Relaxed crystal structures

Ba2NdNbO6 (C2/m), relaxed in PBE:
{"group": "C2/m", "cell": {"a": 10.53, "b": 6.1, "c": 6.147, "beta": 125.2}, "sites": [["Ba", "4i", 0.2484, 0, 0.7419], ["Nd", "2a", 0, 0, 0], ["Nb", "2d", 0, 0.5, 0.5], ["O", "4i", 0.2712, 0, 0.2029], ["O", "8j", 0.0372, 0.2676, 0.3092]]}

LuNbO4 (I41/a), relaxed in PBE:
{"group": "I4_1/a", "origin": 2, "cell": {"a": 5.178, "c": 10.963}, "sites": [["Lu", "4b", 0, 0.25, 0.625], ["Nb", "4a", 0, 0.25, 0.125], ["O", "16f", 0.1789, 0.996, 0.2142]]}

BaWO4 (I-42m), relaxed in PBE:
{"group": "I-42m", "cell": {"a": 5.698, "c": 7.162}, "sites": [["Ba", "2a", 0, 0, 0], ["W", "2b", 0, 0, 0.5], ["O", "8i", 0.1795, 0.1795, 0.352]]}

BaSiO3 (R-3m), relaxed in PBE:
{"group": "R-3m", "cell": {"a": 5.594, "c": 20.168}, "sites": [["Ba", "3a", 0, 0, 0], ["Ba", "6c", 0, 0, 0.214], ["Si", "3b", 0, 0, 0.5], ["Si", "6c", 0, 0, 0.3808], ["O", "9e", 0.5, 0, 0], ["O", "18h", 0.1915, 0.8085, 0.1084]]}
